Relaxed structures: amorphous Si63Al22B10Y5 oxynitride with 63% N

A learned potential made each cell by melting and quenching, and DFT then relaxed it at 0 K.

A cell of the glass, with its volume free (Al9B4N37O21Si27Y2), relaxed in r2SCAN+rVV10:
100
Lattice="10.4239 0 0 0 10.4239 0 0 0 10.4239" pbc="T T T"
N 2.154 1.36 0.115
Si 9.256 7.562 0.196
Si 6.238 0.852 0.264
N 8.869 3.948 0.421
Si 4.408 9.038 0.365
N 6.106 9.365 0.46
Si 7.162 4.26 0.578
N 1.06 9.115 0.581
N 4.786 1.651 0.685
Si 2.225 5.198 0.76
O 10.057 6.317 0.792
N 3.834 4.626 0.89
O 6.458 5.703 0.927
Si 4.864 5.961 0.999
N 8.953 8.918 1.238
Si 1.367 2.225 1.301
N 1.058 4.046 1.272
N 7.511 0.774 1.407
Si 7.395 9.521 1.623
Al 8.611 2.209 1.724
Si 9.92 4.701 1.701
Si 10.356 9.833 1.694
N 10.423 1.128 1.795
Al 4.105 2.996 1.827
Si 2.005 8.442 1.799
N 3.535 9.253 1.822
N 6.861 3.276 1.9
N 2.213 6.68 2.08
O 2.516 2.327 2.448
O 4.703 6.612 2.495
N 9.519 3.232 2.912
B 3.507 7.021 2.926
O 6.825 8.687 2.876
N 0.76 8.754 3.093
N 9.689 5.695 3.167
Al 0.657 6.782 3.38
Si 6.379 3.419 3.487
N 4.692 3.536 3.504
Si 3.734 9.666 3.581
N 3.372 7.954 4.017
N 2.473 0.24 4.114
Y 0.824 2.098 4.06
Si 9.2 4.354 4.147
N 5.185 10.293 4.265
Si 6.522 9.151 4.396
O 2.48 3.858 4.522
B 3.797 3.303 4.575
N 7.5 4.258 4.575
Si 1.3 9.627 4.608
O 6.502 2.198 4.762
O 7.884 9.931 4.802
O 10.392 0.077 5.031
O 1.46 6.221 5.021
N 10.342 3.901 5.332
O 6.189 7.858 5.283
Si 5.131 1.083 5.542
B 7.113 3.28 5.572
Si 1.397 4.595 5.553
Al 2.738 7.348 5.605
N 4.053 2.487 5.76
Si 9.08 9.802 5.893
O 1.799 8.844 6.005
O 9.438 8.244 6.142
O 6.281 0.689 6.643
Al 5.607 7.406 6.843
O 4.196 10.353 6.827
N 7.097 3.279 6.959
N 2.142 4.375 7.065
N 3.761 7.365 7.122
N 8.814 0.358 7.198
Si 3.5 3.226 7.262
Al 3.04 9.203 7.43
O 6.551 5.972 7.509
Y 8.712 6.897 7.632
Al 7.49 1.605 7.747
O 4.659 4.237 7.81
Si 6.273 4.378 7.913
N 6.239 8.662 7.994
Si 5.545 10.231 7.99
B 9.606 0.926 8.208
N 9.855 5.1 8.314
N 3.135 2.009 8.384
Si 1.131 4.734 8.48
N 0.543 0.367 8.606
O 1.985 8.395 8.623
N 8.937 2.064 8.826
Al 3.173 6.941 8.853
N 6.29 0.969 9.01
Si 1.531 1.745 9.014
N 0.78 3.205 9.138
Si 9.53 3.587 9.202
O 9.914 8.218 9.19
Si 0.779 9.239 9.322
N 3.988 9.946 9.348
O 6.659 4.046 9.459
N 2.04 5.727 9.55
Al 6.345 7.947 9.626
O 7.872 7.142 9.844
Si 3.717 1.204 9.859
N 4.529 7.295 10.229

A cell of the glass, with its volume free (Al10B4N36O22Si26Y2), relaxed in r2SCAN+rVV10:
100
Lattice="10.5755 0 0 0 10.5755 0 0 0 10.5755" pbc="T T T"
O 8.826 1.175 0.004
N 5.096 3.785 0.039
Si 5.793 10.402 0.018
O 4.46 0.761 0.065
Y 0.312 6.753 0.201
N 5.128 8.699 0.225
N 6.26 6.002 0.278
Al 1.273 3.731 0.487
O 8.94 5.461 0.601
O 2.535 2.58 0.732
O 7.788 7.883 0.694
Si 6.188 7.676 1.055
O 2.915 7.326 1.203
N 1.916 9.823 1.442
N 6.661 0.225 1.493
Si 5.64 4.647 1.463
N 1.788 5.299 1.472
B 3.075 5.876 1.591
Al 8.468 0.795 1.666
O 0.023 3.582 1.751
Al 8.853 4.3 2.093
N 4.285 5.43 2.219
Y 2.507 1.029 2.358
N 6.942 4.187 2.43
Al 2.08 8.384 2.504
O 9.474 10.214 2.541
N 6.078 7.456 2.73
Si 0.832 4.712 2.765
Si 5.86 0.112 2.966
N 8.672 2.229 3.049
N 4.252 10.386 3.118
N 9.96 5.488 3.193
N 0.442 7.878 3.161
B 9.96 6.891 3.43
Al 4.684 6.591 3.64
Si 7.263 8.139 3.637
Si 9.895 9.149 3.649
O 3.387 7.891 3.696
Al 7.106 2.979 3.803
N 0.908 1.88 3.903
O 1.929 4.31 3.885
N 8.819 7.744 3.859
N 6.927 9.711 3.997
Si 9.857 1.942 4.241
N 6.193 1.354 4.26
Si 3.737 9.42 4.388
O 2.135 9.921 4.512
Si 1.94 2.923 4.778
B 6.956 0.191 4.927
N 3.462 2.344 5.224
N 10.08 10.04 5.2
N 5.183 6.297 5.39
Si 5.109 2.109 5.519
N 6.343 3.47 5.642
N 9.228 2.535 5.735
N 4.607 9.263 5.765
Si 1.145 9.997 5.828
O 1.197 3.292 6.138
N 7.509 0.218 6.235
Si 6.048 5.113 6.342
Si 4.825 7.742 6.428
Al 7.595 2.169 6.643
Si 8.977 9.884 6.611
O 7.477 5.858 6.652
O 1.17 8.642 6.703
Si 10.328 3.223 6.836
O 8.703 8.292 6.825
N 5.088 1.152 6.906
N 1.58 0.584 6.963
Al 3.257 1.368 7
N 3.34 7.29 7.197
O 10.118 4.763 7.311
Al 5.971 10.122 7.372
Si 7.593 7.29 7.474
N 6.128 8.14 7.48
N 2.359 4.775 7.801
N 5.184 5.077 7.904
N 9.476 0.091 8.047
Si 3.63 5.889 8.024
Si 1.939 7.979 7.965
B 2.728 3.533 8.132
Si 0.444 0.844 8.249
O 0.074 2.431 8.223
O 7.838 2.275 8.329
Si 0.743 5.269 8.283
N 3.179 2.399 8.554
N 0.877 6.86 8.609
O 8.19 6.733 8.927
Si 8.182 0.868 9.12
N 6.726 10.503 9.163
N 2.526 8.816 9.418
O 1.082 0.532 9.704
O 0.56 4.559 9.745
Si 5.217 5.184 9.654
N 3.88 6.294 9.689
Al 3.954 2.353 10.234
Si 3.673 7.909 10.306
Si 7.893 6.442 10.461
O 10.573 8.771 10.487
Si 1.324 9.677 10.461

A cell of the glass, with its volume free (Al9B4N37O21Si27Y2), relaxed in r2SCAN+rVV10:
100
Lattice="10.3688 0 0 0 10.3688 0 0 0 10.3688" pbc="T T T"
Si 6.471 4.171 0.048
N 2.867 8.584 0.263
O 3.295 2.992 0.391
N 8.077 3.902 0.4
N 8.215 8.879 0.357
Si 0.704 2.087 0.536
O 4.073 6.245 0.598
Si 1.246 8.025 0.585
N 9.426 1.6 0.695
Al 2.374 10.199 0.941
O 5.908 9.902 1.343
Al 9.225 10.166 1.275
N 0.628 9.486 1.422
N 5.58 4.295 1.581
O 1.372 6.779 1.612
B 2.997 2.496 1.659
Si 4.971 5.836 1.856
N 1.624 2.2 1.986
Al 8.345 3.026 2.008
O 6.043 7.038 2.134
N 6.862 1.986 2.219
N 4.071 2.062 2.473
Si 6.651 0.405 2.581
Si 5.571 2.964 2.705
O 9.445 6.316 2.731
N 3.021 10.123 2.713
O 8.088 9.978 2.79
B 4.012 0.745 3.035
N 9.754 2.97 3.141
Si 0.615 6.614 3.051
Y 4.572 8.456 3.147
O 4.004 6.006 3.188
Y 7.889 7.611 3.181
O 7.822 4.265 3.268
Al 1.218 9.669 3.256
Si 0.82 2.253 3.607
N 5.35 0.317 3.767
B 8.972 3.866 3.888
N 0.662 8.094 3.949
N 1.477 5.635 4.127
N 0.539 0.663 4.217
N 5.38 3.011 4.47
Si 3.038 6.061 4.55
O 6.072 8.061 4.727
O 1.516 3.047 4.802
O 6.427 5.325 5.134
O 3.651 7.554 5.132
Si 5.126 1.433 5.161
N 9.29 4.322 5.233
O 3.607 1.043 5.518
Si 5.135 4.322 5.494
Al 0.853 4.508 5.512
N 8.664 7.092 5.504
Si 0.168 7.752 5.54
N 3.596 5.03 5.739
Si 8.029 5.453 5.664
Si 0.058 0.511 5.826
Si 5.109 7.836 6.05
N 9.872 9.235 6.139
O 9.204 1.598 6.358
Si 8.424 8.406 6.642
O 7.429 9.712 6.561
N 6.039 1.437 6.697
N 1.032 6.859 6.662
O 1.301 0.829 6.917
Si 9.136 3.392 6.887
N 4.729 9.276 6.888
Al 3.205 0.133 6.982
N 7.874 4.606 7.159
N 5.849 6.715 7.21
N 0.346 3.923 7.284
N 5.128 3.969 7.279
Si 6.035 10.19 7.379
Al 3.431 5.09 7.607
Si 6.369 5.074 7.733
Al 8.313 0.753 7.949
O 2.14 9.177 7.899
Si 5.328 2.359 8.008
Si 1.648 7.542 8.07
N 8.123 7.773 8.25
N 3.914 1.457 8.304
O 8.558 2.499 8.395
Al 0.965 0.026 8.497
B 0.956 3.731 8.511
O 2.431 3.713 8.497
N 3.092 6.687 8.549
N 9.603 10.133 8.738
Si 6.547 7.173 8.75
N 6.715 0.155 8.912
Si 9.226 8.578 9.326
Si 2.929 2.277 9.351
N 6.367 5.542 9.367
O 5.901 2.923 9.452
N 0.442 7.78 9.453
N 5.544 8.163 9.691
N 0.351 3.359 9.768
N 1.775 1.062 9.909
Si 9.055 2.908 9.909
Si 3.919 7.467 9.891
Si 6.599 9.428 10.249

A cell of the glass, with its volume free (Al9B5N36O22Si26Y2), relaxed in r2SCAN+rVV10:
100
Lattice="10.5256 0 0 0 10.5256 0 0 0 10.5256" pbc="T T T"
N 3.224 0.518 0.087
Si 2.88 2.147 0.434
O 5.143 9.447 0.354
N 2.503 5.686 0.546
N 9.788 10.396 0.652
Al 3.028 7.486 0.801
Si 5.807 2.741 0.961
Si 10.144 1.451 1.117
O 4.173 2.827 1.212
Al 7.868 7.306 1.412
N 1.425 1.569 1.531
O 0.407 6.303 1.485
N 1.772 8.767 1.462
Si 2.341 10.373 1.475
B 1.58 5.587 1.613
O 7.13 8.985 1.699
N 4.612 7.502 1.777
Si 5.493 8.943 1.885
Si 0.483 7.811 2.12
N 9.382 8.217 2.24
Al 8.65 10.006 2.178
N 8.957 1.455 2.319
N 6.442 2.87 2.591
N 7.12 6.144 2.581
N 3.037 0.386 2.967
N 1.978 5.154 2.951
B 3.134 4.319 3.137
Al 5.38 6.435 3.063
Si 2.042 1.713 3.234
Si 8.121 2.649 3.157
O 4.474 4.764 3.186
O 5.282 9.809 3.25
O 2.922 3.04 3.415
N 8.971 4.061 3.564
N 0.937 7.449 3.808
Si 5.644 3.708 3.916
Si 7.952 5.439 3.893
O 8.354 9.791 4.094
Al 9.503 8.275 4.161
Si 3.98 10.202 4.208
B 1.561 8.714 4.344
Si 1.481 5.964 4.398
N 0.467 9.595 4.418
N 1 1.612 4.49
O 5.179 7.19 4.62
O 7.951 1.879 4.699
N 2.988 8.827 4.654
N 6.635 4.692 4.844
B 0.338 0.414 4.854
N 8.765 6.675 4.882
O 4.817 2.879 4.997
Si 8.309 0.374 5.32
Y 10.024 3.03 5.393
Si 3.847 7.523 5.413
N 2.803 6.175 5.495
N 4.336 0.458 5.701
N 0.516 5.31 5.782
N 9.883 0.635 5.953
Si 9.419 5.862 6.205
Si 4.64 2.049 6.37
O 7.279 10.517 6.449
O 8.67 4.421 6.541
Al 6.879 4.2 6.612
Si 1.796 5.929 6.87
O 4.086 8.112 6.941
O 3.181 2.418 7.083
Al 3.752 9.92 7.084
Al 0.639 0.651 7.311
N 5.919 2.738 7.427
N 1.196 7.347 7.565
N 9.287 6.72 7.734
O 6.799 7.948 7.702
N 2.028 10.086 7.723
N 0.56 2.567 7.755
Al 6.856 9.736 7.881
Si 2.141 3.197 8.076
N 2.319 4.904 8.076
O 6.895 5.372 8.084
B 10.412 7.493 8.158
Si 7.739 6.829 8.429
N 5.079 10.157 8.398
O 8.246 2.459 8.589
Si 1.673 8.671 8.576
O 10.026 0.588 8.71
Si 9.82 2.243 8.901
Si 6.627 2.527 9.014
Y 4.988 7.829 9.061
N 10.524 8.557 9.143
O 7.974 9.647 9.223
N 4.636 5.648 9.522
O 2.877 8.163 9.606
N 2.675 3.209 9.711
Si 3.097 4.947 9.681
Si 6.251 5.307 9.746
Si 9.508 9.825 9.653
Si 4.822 0.223 9.957
N 7.282 6.716 10.11
N 5.956 1.461 10.257
N 6.565 3.765 10.293
O 10.101 2.597 10.451

A cell of the glass, with its volume free (Al9B4N37O21Si27Y2), relaxed in r2SCAN+rVV10:
100
Lattice="10.4652 0 0 0 10.4652 0 0 0 10.4652" pbc="T T T"
N 4.892 2.461 0.241
B 6.827 8.597 0.203
Al 5.259 0.437 0.289
N 7.747 3.347 0.348
O 8.196 8.342 0.282
Al 8.415 10.255 0.326
O 2.179 1.423 0.507
N 1.915 6.615 0.483
Al 9.645 7.249 0.498
Si 6.097 3.742 0.608
N 5.781 7.805 0.624
N 10.269 10.368 0.559
Si 1.137 2.712 0.768
N 9.998 5.384 1.119
N 2.169 3.944 1.31
Si 9.013 3.957 1.426
Si 1.254 5.407 1.581
O 7.753 0.437 1.791
N 10.198 2.714 1.778
Al 3.725 2.967 1.838
Si 0.535 9.619 1.903
O 4.895 10.271 1.926
B 5.458 7.555 1.961
O 10.311 8.106 1.956
N 2.248 9.362 1.977
N 4.215 6.717 2.105
Al 2.52 7.554 2.065
N 5.44 3.998 2.24
Si 3.362 10.462 2.684
O 3.237 1.598 2.788
O 8.152 4.353 2.792
B 7.628 0.714 3.139
Si 4.674 5.414 3.072
N 1.664 6.296 3.12
N 6.087 8.088 3.147
Si 10.088 1.763 3.15
N 0.211 0.076 3.308
Si 6.725 4.247 3.547
Si 5.618 9.684 3.454
N 8.525 1.702 3.725
O 3.485 4.541 3.808
N 6.075 5.75 3.969
N 6.689 0.263 4.061
N 4.003 9.771 4.109
B 6.511 7.183 4.269
N 0.665 2.224 4.393
Y 10.257 6.865 4.4
O 8.11 7.252 4.436
Si 2.24 5.374 4.545
O 6.559 3.144 4.726
Si 0.707 0.564 4.887
N 0.699 4.865 4.984
Si 7.853 2.228 5.161
Si 0.216 3.375 5.515
Si 3.645 10.15 5.711
N 2.147 0.413 5.821
N 8.949 3.441 5.792
N 6.265 7.625 5.781
N 2.935 5.921 6.052
Si 7.911 7.518 6.102
N 10.22 0.593 6.323
O 4.7 0.823 6.29
O 7.482 1.111 6.442
N 0.84 7.749 6.42
N 3.715 8.666 6.632
N 8.974 6.237 6.732
Si 2.468 7.435 6.786
Si 8.478 4.623 6.934
Si 5.324 8.22 7.042
Si 1.209 1.054 7.117
N 1.107 2.905 7.056
N 8.702 8.67 7.056
Al 8.797 0.009 7.223
Si 6.001 0.75 7.219
O 6.927 4.577 7.278
Al 2.602 4.547 7.356
Si 9.974 7.564 7.497
O 6.065 9.619 7.614
N 4.177 4.185 8.213
Al 5.656 5.232 8.174
O 5.366 7.005 8.194
O 9.114 3.833 8.316
N 6.119 1.924 8.47
Si 0.336 3.622 8.488
O 2.585 7.189 8.483
O 3.315 1.78 8.558
N 1.262 4.992 8.6
N 1.275 0.285 8.656
Si 4.614 2.695 8.914
N 8.807 0.779 9.002
Al 7.902 2.455 9.141
N 10.304 7.353 9.183
Si 1.302 6.522 9.335
Si 2.67 0.677 9.568
Si 10.419 0.827 9.635
N 0.298 2.555 9.763
O 3.877 10.165 9.936
O 5.794 5.02 10.055
Y 4.179 6.662 10.144
O 6.655 9.93 10.244

A cell of the glass, with its volume free (Al9B4N36O22Si26Y3), relaxed in r2SCAN+rVV10:
100
Lattice="10.4598 0 0 0 10.4598 0 0 0 10.4598" pbc="T T T"
N 0.348 6.804 0.012
N 0.027 4.187 0.217
Y 3.527 2.549 0.268
N 5.777 3.033 0.327
N 6.588 10.079 0.308
Si 9.488 5.604 0.427
O 9.294 0.84 0.596
Si 0.375 0.338 0.871
N 6.65 7.285 0.969
B 3.744 7.689 1.025
O 1.218 1.818 1.071
Si 0.731 3.387 1.522
N 2.972 8.816 1.515
Si 6.453 8.934 1.501
O 2.269 4.034 1.787
Si 5.859 2.993 2.021
N 8.944 5.763 1.977
N 4.205 6.679 1.995
Y 9.466 7.981 2.133
Si 5.944 6.222 2.185
N 0.479 9.784 2.212
O 7.862 9.475 2.362
N 6.061 4.578 2.633
O 6.813 1.757 2.668
N 4.256 2.59 2.65
Si 1.879 9.112 2.762
N 5.539 9.632 2.81
N 10.41 3.559 2.993
Si 6.917 0.201 3.204
Si 3.064 3.748 3.252
Si 9.294 4.867 3.324
Si 3.35 6.791 3.544
N 1.764 7.561 3.547
O 6.568 6.963 3.575
O 2.84 10.111 3.689
Al 3.542 1.371 3.986
Si 4.431 9.499 4.11
N 2.238 2.597 4.212
N 3.216 5.198 4.233
O 9.965 6.133 4.161
Si 0.582 2.742 4.388
N 8.177 4.164 4.407
Al 6.417 4.414 4.447
O 10.269 1.299 4.499
N 4.281 7.849 4.589
N 7.718 0.064 4.688
Si 0.671 7.036 4.805
N 4.74 0.442 4.967
Si 5.834 7.191 5.056
Si 8.982 0.947 5.396
N 10.198 8.327 5.411
O 5.64 3.195 5.686
N 0.074 3.616 5.724
B 2.696 5.214 5.674
N 5.798 5.648 5.706
Al 8.335 8.958 5.659
Si 8.816 3.744 5.903
N 1.465 5.975 5.922
N 6.701 8.22 6.103
Y 6.122 1.056 6.428
N 8.279 2.183 6.386
Si 5.14 4.451 6.659
Si 0.266 4.973 6.734
N 9.269 10.274 6.693
N 3.395 4.453 6.774
Si 0.205 9.259 6.787
N 8.989 5.082 7.025
O 1.545 10.138 7.005
O 4.458 7.475 7.65
Si 5.929 8.231 7.684
Al 8.939 1.271 7.917
O 5.541 9.807 7.932
Si 2.516 3.786 8.123
O 6.099 4.421 8.121
Al 7.677 5.734 8.139
O 0.047 8.247 8.076
N 0.921 4.458 8.205
Al 1.489 0.825 8.335
O 2.718 2.17 8.368
O 5.699 1.905 8.525
N 0.016 1.734 8.617
O 2.468 6.713 8.641
B 3.632 7.345 8.748
N 6.898 7.349 8.727
O 7.802 0.384 8.853
O 8.145 3.06 9.072
Al 9.983 3.354 9.112
Si 6.526 3.139 9.277
Al 5.635 0.3 9.404
O 2.958 4.359 9.629
Al 1.528 5.619 9.625
Si 0.075 8.339 9.694
N 8.119 5.734 9.912
N 3.917 8.03 10.038
N 1.309 9.895 9.954
O 3.891 0.354 10.101
B 7.221 6.892 10.067
Si 8.232 10.238 10.308
N 9.126 8.814 10.441
Si 2.98 9.47 10.409
